Relaxed point defects in CaTi5O11 (Pnma)

Each is one defect in a periodic cell, named by the atoms that it adds and removes. Nearby atoms may have rearranged, and its site needn't be the most stable one. Unless it was free, the lattice is the bulk crystal's, which may come from another functional.

Ti in place of one O atom (Ca12O131Ti61, charge +6), loosely relaxed in r2SCAN:
204
Lattice="0 0 11.3016 12.0466 0 0 0 17.7914 0" pbc="T T T"
O 5.101 0.759 0.027
O 6.58 3.166 0.002
Ca 1.435 4.313 0.006
O 11.113 4.436 0.004
O 1.31 7.578 0.033
O 8.901 7.968 0.002
O 5.009 8.114 0.026
O 6.941 9.724 0.007
O 0.969 13.193 0.036
O 8.566 14.655 0.012
O 10.792 16.45 0.012
O 3.153 16.819 0.009
O 5.416 12.124 0.07
Ti 7.165 13.336 0.065
Ca 7.472 4.516 1.847
Ti 2.803 9.682 1.766
O 11.4 12.151 1.845
Ti 0.858 13.649 1.765
Ca 4.742 13.768 1.848
O 11.104 0.819 1.865
O 2.92 0.907 1.884
Ti 0.846 1.387 1.878
O 7.318 1.358 1.884
Ti 9.274 1.375 1.862
O 9.477 3.149 1.876
O 0.551 3.156 1.887
O 5.095 4.487 1.887
O 0.53 5.701 1.892
O 9.535 5.842 1.909
Ti 0.736 7.446 1.877
O 7.278 7.578 1.88
Ti 9.27 7.614 1.878
O 2.934 7.846 1.893
O 11.111 8.18 1.907
O 1.014 9.921 1.867
O 9.16 9.88 1.88
O 4.632 10.286 1.911
Ti 11.221 10.344 1.855
O 6.973 13.27 1.936
O 2.49 14.646 1.856
O 11.462 14.689 1.943
O 4.757 16.282 1.882
Ti 2.76 16.474 1.872
Ti 11.208 16.616 1.87
O 9.157 16.862 1.876
O 0.967 16.996 1.87
Ti 10.893 4.457 1.971
O 1.215 12.947 3.54
O 3.533 3.049 3.747
O 6.575 3.176 3.746
Ti 4.941 4.327 3.673
O 4.972 8.223 3.745
O 6.892 9.93 3.744
O 4.426 12.249 3.676
O 5.103 0.746 3.772
O 8.955 0.962 3.766
Ti 3.279 1.277 3.772
O 1.299 1.383 3.773
Ti 6.859 1.365 3.768
Ca 1.416 4.287 3.799
O 11.108 4.419 3.762
O 3.441 5.669 3.83
O 6.551 5.781 3.763
Ti 3.241 7.38 3.837
Ti 6.796 7.529 3.755
O 1.319 7.563 3.764
O 8.829 8.014 3.756
O 2.882 10.083 3.75
Ti 5.146 10.185 3.775
Ti 8.788 10.266 3.758
O 10.771 10.379 3.764
O 8.597 12.045 3.751
Ca 10.604 13.185 3.788
Ti 7.354 13.545 3.822
O 5.67 14.656 3.78
O 8.742 14.729 3.819
Ti 5.262 16.458 3.772
O 10.823 16.549 3.758
Ti 8.842 16.568 3.772
O 3.159 16.816 3.757
O 7.03 17.011 3.767
Ti 2.674 11.94 3.947
O 2.501 14.628 5.503
O 11.587 14.617 5.458
O 7.326 1.375 5.64
O 5.116 4.448 5.641
Ca 7.481 4.447 5.627
O 0.534 5.719 5.617
O 9.491 5.81 5.615
O 7.255 7.607 5.63
Ti 9.239 7.579 5.644
O 11.06 8.123 5.583
O 9.148 9.889 5.636
O 4.685 10.246 5.62
O 6.957 13.213 5.578
O 4.754 16.295 5.645
Ti 2.759 16.436 5.637
Ti 11.252 16.496 5.641
O 11.113 0.763 5.694
O 2.92 0.91 5.65
Ti 0.829 1.375 5.667
Ti 9.307 1.357 5.668
O 9.521 3.127 5.677
O 0.536 3.151 5.686
Ti 10.906 4.472 5.739
Ti 0.735 7.488 5.661
O 2.936 7.954 5.664
O 0.936 9.678 5.69
Ti 11.21 10.262 5.663
O 2.479 11.927 5.72
O 11.586 12.08 5.688
Ca 4.712 13.646 5.714
O 9.186 16.851 5.658
O 0.976 16.98 5.66
Ti 0.976 13.47 5.813
Ti 2.739 9.916 5.858
Ti 4.942 4.362 7.435
O 5.088 0.754 7.507
O 8.94 0.95 7.534
O 1.305 1.342 7.537
Ti 3.289 1.301 7.532
Ti 6.851 1.359 7.532
O 3.516 3.07 7.519
O 6.573 3.156 7.525
O 11.115 4.514 7.529
O 3.485 5.698 7.534
O 6.592 5.734 7.508
O 1.291 7.518 7.522
Ti 6.805 7.515 7.535
O 8.903 7.939 7.519
O 5.037 8.112 7.532
O 6.973 9.729 7.538
Ti 8.781 10.241 7.531
O 10.776 10.223 7.517
O 8.621 12.024 7.521
O 5.449 12.089 7.487
O 8.512 14.675 7.519
O 10.805 16.261 7.512
Ti 5.248 16.436 7.549
Ti 8.784 16.454 7.535
O 3.141 16.752 7.521
O 7.008 17.004 7.51
Ca 1.432 4.398 7.561
Ti 3.294 7.438 7.599
O 3.111 9.853 7.607
Ti 5.247 10.307 7.554
Ti 7.163 13.302 7.606
Ca 10.552 13.437 7.59
O 0.924 13.521 7.557
O 5.59 14.644 7.602
O 11.519 12.067 9.346
O 11.101 0.762 9.385
O 2.922 0.91 9.413
Ti 0.813 1.367 9.409
O 7.315 1.356 9.411
Ti 9.312 1.359 9.41
O 9.524 3.128 9.398
O 0.532 3.151 9.399
O 5.121 4.45 9.409
Ca 7.488 4.465 9.383
O 9.513 5.799 9.441
Ti 0.78 7.508 9.421
O 7.283 7.561 9.415
Ti 9.275 7.568 9.411
O 2.908 7.869 9.418
O 11.085 8.112 9.424
O 0.967 9.688 9.422
O 9.154 9.866 9.409
Ti 2.71 10.291 9.442
O 4.74 10.327 9.426
Ti 11.239 10.268 9.403
O 2.497 12.05 9.354
O 6.989 13.205 9.416
Ca 4.613 13.334 9.428
O 4.758 16.448 9.415
Ti 11.255 16.431 9.419
Ti 2.765 16.472 9.414
O 9.181 16.801 9.408
O 0.969 16.982 9.418
Ti 10.922 4.463 9.509
O 0.554 5.729 9.454
Ti 1.114 13.408 9.467
O 11.537 14.61 9.524
O 2.528 14.671 9.5
Ti 4.952 4.355 11.198
Ti 3.294 7.393 11.201
Ca 10.511 13.218 11.217
O 5.621 14.667 11.218
O 8.945 0.976 11.291
Ti 3.29 1.287 11.292
O 1.302 1.381 11.298
Ti 6.859 1.365 11.29
O 3.545 3.052 11.288
O 3.452 5.659 11.264
O 6.574 5.744 11.29
Ti 6.787 7.526 11.291
O 3.091 9.954 11.29
Ti 8.759 10.2 11.286
Ti 5.22 10.346 11.293
O 10.773 10.319 11.287
O 8.529 11.981 11.3
Ti 8.794 16.445 11.287
Ti 5.259 16.459 11.268
O 7.023 17.014 11.297

Ti in place of one O atom (Ca12O131Ti61, charge -2), loosely relaxed in r2SCAN:
204
Lattice="0 0 11.3016 12.0466 0 0 0 17.7914 0" pbc="T T T"
O 1.214 1.341 0.038
Ca 1.418 4.459 0.034
O 3.496 5.782 0.004
O 1.272 7.536 0.001
Ti 3.264 7.561 0.002
O 5.058 8.104 0.01
O 3.116 9.857 0.002
Ti 7.147 13.329 0.035
O 0.948 13.378 0.004
O 5.447 14.594 0.029
O 8.55 14.654 0.007
Ti 8.762 16.443 -0.001
O 10.764 16.444 0.002
O 3.157 16.867 0.023
Ti 3.176 1.319 0.099
O 3.445 3.129 0.109
Ti 1.142 13.41 1.841
Ti 5.295 0.688 1.885
O 10.992 0.758 1.88
O 7.168 1.3 1.881
Ti 9.218 1.316 1.884
Ti 0.71 1.382 1.883
O 9.458 3.116 1.891
O 0.495 3.198 1.884
O 5.121 4.423 1.886
Ti 10.895 4.402 1.943
Ca 7.451 4.538 1.871
O 0.544 5.74 1.89
O 9.514 5.786 1.882
Ti 0.802 7.524 1.885
O 7.294 7.519 1.881
Ti 9.294 7.563 1.881
O 2.895 7.93 1.885
O 11.083 8.094 1.878
O 0.948 9.692 1.887
O 9.145 9.86 1.881
Ti 2.739 10.231 1.887
O 4.743 10.275 1.886
Ti 11.231 10.28 1.882
O 2.508 12.004 1.884
O 11.488 12.064 1.879
Ca 4.587 13.234 1.894
O 6.962 13.285 1.883
O 11.498 14.627 1.882
O 2.603 14.671 1.879
Ti 11.209 16.434 1.883
Ti 2.716 16.496 1.884
O 4.869 16.648 1.884
O 9.076 16.81 1.881
O 0.943 16.991 1.883
O 1.213 1.342 3.73
Ti 3.175 1.314 3.671
O 3.442 3.127 3.652
Ti 4.87 4.406 3.713
O 5.448 14.594 3.744
O 3.156 16.867 3.745
O 5.079 0.893 3.827
O 8.949 0.949 3.799
O 6.621 3.209 3.766
Ca 1.416 4.458 3.762
O 11.094 4.453 3.77
O 6.547 5.748 3.781
O 3.496 5.78 3.758
O 1.273 7.538 3.77
Ti 6.827 7.528 3.768
Ti 3.264 7.559 3.769
O 8.918 7.927 3.766
O 5.058 8.103 3.76
O 6.975 9.69 3.763
O 3.117 9.857 3.77
Ti 8.778 10.221 3.768
O 10.775 10.239 3.766
Ti 5.206 10.255 3.772
O 5.463 12.05 3.791
O 8.561 12.001 3.783
Ti 7.148 13.331 3.803
Ca 10.625 13.341 3.751
O 0.948 13.377 3.767
O 8.551 14.656 3.769
Ti 8.763 16.446 3.77
O 10.766 16.448 3.76
O 6.965 17.007 3.794
Ti 6.956 1.423 3.861
Ti 5.208 16.369 3.867
Ti 0.839 1.372 5.636
O 0.562 3.172 5.636
O 5.064 4.404 5.643
Ca 7.44 4.465 5.645
O 11.086 8.089 5.646
O 11.506 12.061 5.648
O 6.956 13.332 5.649
Ti 1.134 13.387 5.606
O 11.49 14.616 5.64
O 2.558 14.695 5.631
Ti 11.222 16.419 5.648
Ti 2.746 16.501 5.648
O 0.948 16.981 5.618
O 11.111 0.791 5.658
O 2.87 0.958 5.65
O 7.331 1.35 5.725
Ti 9.334 1.32 5.677
O 9.515 3.12 5.672
Ti 10.918 4.435 5.708
O 0.553 5.73 5.653
O 9.508 5.777 5.661
Ti 0.807 7.522 5.652
O 7.295 7.537 5.652
Ti 9.292 7.559 5.652
O 2.898 7.921 5.653
O 0.955 9.688 5.655
O 9.148 9.856 5.65
Ti 2.746 10.234 5.656
O 4.744 10.234 5.654
Ti 11.235 10.274 5.651
O 2.527 12.013 5.653
Ca 4.584 13.309 5.667
O 4.772 16.492 5.675
O 9.155 16.817 5.655
O 5.049 0.805 7.538
O 8.972 0.923 7.532
Ti 3.242 1.302 7.536
O 1.251 1.363 7.536
Ti 6.801 1.363 7.532
O 3.465 3.104 7.531
O 6.55 3.183 7.531
Ca 1.432 4.431 7.55
Ti 4.884 4.391 7.48
O 11.13 4.443 7.532
O 6.548 5.733 7.531
O 3.489 5.767 7.535
O 1.272 7.538 7.536
Ti 3.267 7.543 7.536
Ti 6.824 7.524 7.533
O 8.919 7.923 7.532
O 5.057 8.093 7.536
O 6.975 9.688 7.532
O 3.117 9.86 7.537
Ti 8.774 10.237 7.533
O 10.775 10.242 7.531
Ti 5.207 10.26 7.536
O 8.556 12.011 7.537
O 5.454 12.052 7.538
O 0.95 13.388 7.537
Ca 10.623 13.351 7.523
O 5.468 14.606 7.537
O 8.557 14.669 7.54
Ti 5.206 16.408 7.534
O 10.79 16.427 7.532
Ti 8.776 16.466 7.535
O 3.114 16.827 7.535
O 6.976 16.984 7.528
Ti 7.142 13.367 7.57
O 7.332 1.348 9.34
O 11.111 0.788 9.404
O 2.869 0.959 9.422
Ti 9.334 1.32 9.391
Ti 0.839 1.371 9.434
O 9.517 3.119 9.402
O 0.558 3.172 9.44
O 5.062 4.399 9.431
Ca 7.438 4.461 9.397
O 0.552 5.73 9.424
O 9.506 5.776 9.41
Ti 0.806 7.522 9.418
O 7.294 7.537 9.412
Ti 9.292 7.557 9.412
O 2.897 7.922 9.419
O 11.085 8.089 9.413
O 0.954 9.688 9.42
O 9.149 9.857 9.413
Ti 2.745 10.235 9.418
O 4.744 10.233 9.42
Ti 11.234 10.274 9.415
O 2.527 12.013 9.416
O 11.506 12.061 9.412
Ca 4.583 13.309 9.421
O 6.956 13.332 9.418
Ti 1.134 13.388 9.377
O 11.491 14.616 9.423
O 2.558 14.695 9.433
Ti 11.223 16.42 9.42
Ti 2.746 16.5 9.424
O 4.772 16.49 9.393
O 9.154 16.817 9.411
O 0.948 16.981 9.45
Ti 10.918 4.434 9.476
O 5.079 0.892 11.243
Ti 6.956 1.422 11.203
Ti 5.207 16.368 11.201
O 8.948 0.952 11.267
O 6.627 3.208 11.296
Ti 4.87 4.409 11.256
O 11.093 4.456 11.298
O 6.543 5.748 11.28
Ti 6.826 7.529 11.297
O 8.918 7.927 11.297
O 6.975 9.689 11.3
Ti 8.778 10.221 11.298
O 10.775 10.239 11.297
Ti 5.205 10.255 11.3
O 5.463 12.05 11.285
O 8.561 12.001 11.293
Ca 10.626 13.341 11.294
O 6.965 17.006 11.267

Ti in place of one O atom (Ca12O131Ti61, charge +3, atomic moments summing to 0.7 μB), loosely relaxed in r2SCAN:
204
Lattice="0 0 11.3016 12.0466 0 0 0 17.7914 0" pbc="T T T"
O 5.1 0.767 0.029
O 1.304 1.365 -0.001
Ca 1.435 4.384 0.019
O 11.115 4.437 0.005
O 3.462 5.734 0.007
O 6.562 5.739 0.006
O 1.273 7.569 0.018
O 8.893 7.955 0.002
O 5.02 8.117 0.005
O 5.449 12.118 0.049
O 0.965 13.189 0.002
O 8.561 14.653 0.023
O 10.791 16.428 0.012
O 3.161 16.813 0.006
O 7.023 17.01 0.007
Ti 7.165 13.311 0.056
O 0.905 9.758 1.849
Ti 2.741 9.963 1.782
O 11.412 12.108 1.847
Ti 0.972 13.524 1.776
O 11.116 0.795 1.866
O 2.924 0.922 1.885
Ti 0.84 1.388 1.883
O 7.33 1.37 1.888
Ti 9.304 1.365 1.867
O 9.513 3.136 1.887
O 0.564 3.164 1.896
O 5.094 4.463 1.893
Ca 7.459 4.461 1.858
O 0.528 5.735 1.883
O 9.495 5.814 1.902
Ti 0.751 7.516 1.883
O 7.255 7.582 1.883
Ti 9.252 7.597 1.881
O 2.889 7.931 1.902
O 11.059 8.124 1.908
O 9.13 9.87 1.881
O 4.719 10.236 1.888
Ti 11.193 10.312 1.859
O 6.974 13.261 1.94
Ca 4.725 13.681 1.852
O 2.521 14.635 1.865
O 11.521 14.652 1.944
O 4.77 16.289 1.882
Ti 2.773 16.458 1.878
Ti 11.245 16.522 1.875
O 9.174 16.845 1.882
O 0.986 16.984 1.87
Ti 10.904 4.492 1.963
Ti 4.903 4.401 3.688
Ti 2.604 11.896 3.72
O 8.628 12.061 3.748
O 4.412 12.186 3.672
O 1.084 13.061 3.701
O 5.101 0.756 3.758
O 8.962 0.952 3.769
Ti 3.285 1.299 3.772
O 1.301 1.355 3.771
Ti 6.854 1.376 3.771
O 3.51 3.081 3.76
O 6.568 3.173 3.76
Ca 1.426 4.398 3.791
O 11.118 4.456 3.762
O 3.475 5.762 3.782
O 6.551 5.766 3.765
Ti 3.218 7.506 3.789
Ti 6.797 7.529 3.764
O 1.269 7.552 3.773
O 8.829 7.99 3.761
O 5.009 8.214 3.769
O 2.951 9.916 3.79
O 6.908 9.923 3.753
Ti 5.14 10.196 3.757
Ti 8.778 10.277 3.763
O 10.763 10.329 3.768
Ca 10.663 13.235 3.778
Ti 7.353 13.528 3.816
O 5.648 14.638 3.793
O 8.729 14.73 3.822
Ti 5.266 16.436 3.774
O 10.832 16.528 3.764
Ti 8.853 16.572 3.776
O 3.165 16.809 3.758
O 7.031 17.001 3.764
O 11.578 14.62 5.534
O 7.332 1.37 5.644
Ca 7.466 4.437 5.634
O 5.1 4.451 5.648
O 0.536 5.728 5.646
O 9.489 5.795 5.63
O 7.258 7.589 5.638
Ti 9.252 7.574 5.645
O 11.052 8.101 5.608
O 9.13 9.875 5.639
O 4.735 10.277 5.627
O 6.942 13.189 5.568
O 2.527 14.648 5.584
Ti 2.772 16.444 5.646
O 4.769 16.354 5.644
Ti 11.274 16.442 5.647
O 11.121 0.78 5.692
O 2.929 0.931 5.651
Ti 0.832 1.381 5.662
Ti 9.326 1.351 5.671
O 9.531 3.124 5.661
O 0.555 3.162 5.663
Ti 10.918 4.481 5.732
Ti 0.761 7.518 5.669
O 2.886 7.932 5.673
O 0.913 9.669 5.67
Ti 2.736 10.056 5.746
Ti 11.208 10.265 5.663
O 2.414 11.933 5.718
O 11.519 12.073 5.709
Ca 4.658 13.495 5.693
O 9.195 16.845 5.66
O 0.988 16.985 5.664
Ti 1.072 13.384 5.756
O 5.091 0.769 7.516
O 8.944 0.957 7.538
Ti 3.296 1.322 7.536
O 1.308 1.354 7.538
Ti 6.852 1.371 7.533
O 3.514 3.097 7.533
O 6.571 3.161 7.533
Ti 4.913 4.434 7.451
O 11.118 4.476 7.531
O 6.582 5.729 7.514
O 3.484 5.755 7.541
O 1.264 7.535 7.543
Ti 6.813 7.52 7.535
O 8.906 7.93 7.525
O 5.054 8.098 7.53
O 6.974 9.707 7.539
Ti 8.771 10.231 7.53
O 10.761 10.203 7.527
Ti 5.226 10.285 7.539
O 8.606 12.019 7.519
O 5.461 12.082 7.505
Ca 10.579 13.421 7.544
O 8.514 14.672 7.492
O 10.8 16.311 7.528
Ti 5.25 16.426 7.54
Ti 8.791 16.447 7.535
O 3.152 16.783 7.528
O 7.01 17 7.516
Ca 1.436 4.433 7.561
Ti 3.272 7.522 7.57
O 3.158 9.826 7.579
Ti 7.155 13.291 7.586
O 0.917 13.453 7.554
O 5.561 14.632 7.562
O 2.523 12.038 9.319
O 11.107 0.772 9.401
O 2.926 0.93 9.417
Ti 0.821 1.37 9.414
O 7.318 1.35 9.417
Ti 9.316 1.351 9.416
O 9.522 3.123 9.408
O 0.547 3.156 9.414
O 5.104 4.466 9.419
Ca 7.47 4.467 9.393
O 0.546 5.728 9.445
O 9.514 5.79 9.435
Ti 0.786 7.522 9.428
O 7.283 7.536 9.417
Ti 9.276 7.566 9.413
O 2.896 7.906 9.434
O 11.077 8.104 9.433
O 0.956 9.698 9.407
O 9.134 9.852 9.408
Ti 2.737 10.258 9.401
O 4.765 10.322 9.416
Ti 11.234 10.265 9.402
O 11.493 12.066 9.355
O 6.997 13.238 9.406
Ca 4.615 13.312 9.421
Ti 1.132 13.356 9.419
O 4.77 16.443 9.415
Ti 11.26 16.415 9.421
Ti 2.77 16.455 9.416
O 9.175 16.796 9.415
O 0.978 16.981 9.418
Ti 10.927 4.466 9.502
O 11.528 14.612 9.495
O 2.543 14.666 9.47
Ti 4.923 4.418 11.217
O 3.118 9.974 11.25
Ca 10.558 13.25 11.248
O 5.611 14.656 11.227
O 8.949 0.971 11.298
Ti 3.292 1.307 11.296
Ti 6.859 1.372 11.297
O 3.527 3.08 11.295
O 6.57 3.167 11.297
Ti 3.263 7.489 11.272
Ti 6.786 7.532 11.295
O 6.949 9.708 11.286
Ti 8.754 10.196 11.285
Ti 5.208 10.324 11.298
O 10.753 10.288 11.28
O 8.543 11.985 11.293
Ti 5.26 16.446 11.275
Ti 8.8 16.439 11.296

Ti in place of one O atom (Ca12O131Ti61, charge +5, atomic moments summing to 0.8 μB), loosely relaxed in r2SCAN:
204
Lattice="0 0 11.3016 12.0466 0 0 0 17.7914 0" pbc="T T T"
O 5.099 0.762 0.024
Ca 1.437 4.338 0.014
O 11.116 4.424 0.011
O 1.297 7.592 0.037
O 8.904 7.967 0.002
O 5.016 8.115 0.026
Ti 5.219 10.339 0.001
O 0.969 13.175 0.03
O 8.564 14.656 0.013
O 10.791 16.455 0.008
O 3.153 16.819 0.005
O 5.426 12.126 0.065
Ti 7.161 13.33 0.063
Ti 2.793 9.817 1.791
O 11.381 12.156 1.844
Ti 0.853 13.639 1.76
Ca 4.73 13.757 1.844
O 2.482 14.648 1.843
O 11.106 0.824 1.865
O 2.92 0.917 1.883
Ti 0.848 1.396 1.879
O 7.318 1.363 1.884
Ti 9.275 1.377 1.863
O 9.484 3.149 1.885
O 0.563 3.166 1.896
O 5.098 4.476 1.889
Ca 7.469 4.508 1.851
O 0.526 5.724 1.888
O 9.533 5.837 1.906
Ti 0.749 7.479 1.89
O 7.28 7.573 1.882
Ti 9.274 7.613 1.878
O 2.911 7.903 1.914
O 11.102 8.179 1.906
O 0.975 9.917 1.898
O 9.148 9.877 1.881
O 4.698 10.259 1.91
Ti 11.209 10.344 1.857
O 6.969 13.276 1.937
O 11.462 14.694 1.927
O 4.756 16.283 1.879
Ti 2.759 16.473 1.87
Ti 11.21 16.616 1.867
O 9.158 16.864 1.874
O 0.968 17.002 1.868
Ti 10.9 4.47 1.974
O 4.386 12.225 3.642
O 1.185 12.985 3.552
Ti 4.925 4.353 3.677
O 5.1 0.748 3.766
O 8.954 0.961 3.766
Ti 3.279 1.285 3.772
O 1.299 1.373 3.771
Ti 6.855 1.371 3.769
O 3.522 3.061 3.754
O 6.568 3.173 3.752
Ca 1.423 4.339 3.802
O 11.115 4.43 3.766
O 3.46 5.711 3.807
O 6.561 5.768 3.764
Ti 3.23 7.436 3.832
Ti 6.81 7.522 3.761
O 1.293 7.55 3.778
O 8.843 8.003 3.759
O 5.002 8.206 3.768
O 2.947 9.933 3.818
O 6.907 9.905 3.755
Ti 5.15 10.166 3.779
Ti 8.784 10.266 3.761
O 10.767 10.375 3.767
Ti 2.63 11.873 3.79
O 8.597 12.047 3.751
Ca 10.609 13.19 3.792
Ti 7.354 13.544 3.82
O 5.654 14.645 3.783
O 8.739 14.731 3.822
Ti 5.259 16.449 3.771
O 10.825 16.545 3.755
Ti 8.842 16.571 3.772
O 3.157 16.811 3.754
O 7.026 17.004 3.764
O 2.509 14.631 5.525
O 11.607 14.615 5.463
O 2.921 0.919 5.65
O 7.327 1.374 5.641
Ca 7.477 4.441 5.63
O 5.11 4.454 5.644
O 0.535 5.718 5.638
O 9.494 5.8 5.623
O 7.266 7.594 5.635
Ti 9.252 7.574 5.647
O 11.061 8.117 5.596
O 9.143 9.881 5.638
O 4.721 10.271 5.631
O 6.943 13.201 5.569
O 4.755 16.314 5.64
Ti 2.761 16.434 5.638
Ti 11.261 16.477 5.639
O 11.115 0.765 5.69
Ti 0.829 1.378 5.665
Ti 9.312 1.354 5.668
O 9.527 3.124 5.675
O 0.544 3.155 5.681
Ti 10.914 4.473 5.744
Ti 0.75 7.496 5.676
O 2.91 7.931 5.684
O 0.926 9.664 5.695
Ti 11.211 10.257 5.665
O 2.432 11.89 5.655
O 11.573 12.079 5.69
Ca 4.679 13.574 5.696
O 9.188 16.849 5.656
O 0.979 16.983 5.657
Ti 2.736 9.982 5.819
Ti 1.009 13.432 5.798
Ti 4.93 4.391 7.44
O 5.085 0.756 7.507
O 8.939 0.951 7.533
O 1.305 1.343 7.536
Ti 3.289 1.31 7.531
Ti 6.847 1.362 7.531
O 3.514 3.081 7.523
O 6.566 3.156 7.528
O 11.117 4.504 7.537
O 3.49 5.726 7.545
O 6.595 5.728 7.511
O 1.279 7.517 7.544
Ti 6.816 7.513 7.536
O 8.912 7.934 7.524
O 5.054 8.101 7.537
O 6.98 9.716 7.542
Ti 8.779 10.239 7.53
O 10.774 10.22 7.52
O 8.616 12.024 7.518
O 5.456 12.084 7.498
O 0.938 13.487 7.547
O 8.509 14.673 7.503
O 10.804 16.264 7.51
Ti 5.245 16.427 7.542
Ti 8.782 16.449 7.531
O 3.14 16.755 7.522
O 7.005 16.999 7.51
Ca 1.436 4.423 7.566
Ti 3.289 7.477 7.597
O 3.147 9.824 7.602
Ti 5.245 10.293 7.553
Ti 7.155 13.296 7.598
Ca 10.562 13.435 7.572
O 5.568 14.635 7.58
O 2.506 12.04 9.336
O 11.518 12.067 9.34
O 11.101 0.765 9.383
O 2.921 0.916 9.412
Ti 0.814 1.369 9.408
O 7.314 1.352 9.41
Ti 9.312 1.358 9.41
O 9.522 3.128 9.4
O 0.539 3.154 9.402
O 5.115 4.459 9.413
Ca 7.483 4.467 9.386
O 9.517 5.796 9.447
Ti 0.786 7.515 9.435
O 7.288 7.549 9.418
Ti 9.279 7.568 9.413
O 2.907 7.887 9.439
O 11.086 8.114 9.433
O 0.968 9.693 9.417
O 9.151 9.861 9.408
Ti 2.731 10.269 9.426
O 4.756 10.329 9.428
Ti 11.242 10.263 9.401
O 6.989 13.222 9.41
Ca 4.611 13.32 9.424
O 4.759 16.445 9.412
Ti 11.256 16.422 9.416
Ti 2.763 16.463 9.412
O 9.179 16.796 9.406
O 0.97 16.982 9.417
Ti 10.925 4.464 9.513
O 0.55 5.73 9.466
Ti 1.124 13.374 9.46
O 11.538 14.608 9.514
O 2.525 14.665 9.495
Ti 4.941 4.379 11.204
Ti 3.283 7.431 11.246
Ca 10.51 13.213 11.208
O 5.615 14.665 11.216
O 8.945 0.979 11.291
Ti 3.289 1.294 11.289
O 1.301 1.382 11.298
Ti 6.857 1.37 11.289
O 3.538 3.062 11.286
O 6.576 3.167 11.3
O 3.455 5.688 11.293
O 6.57 5.741 11.297
Ti 6.789 7.528 11.295
O 6.946 9.714 11.299
O 3.107 9.966 11.281
Ti 8.757 10.196 11.284
O 10.768 10.323 11.283
O 8.523 11.98 11.294
Ti 8.793 16.443 11.285
Ti 5.256 16.456 11.266
O 7.021 17.013 11.297
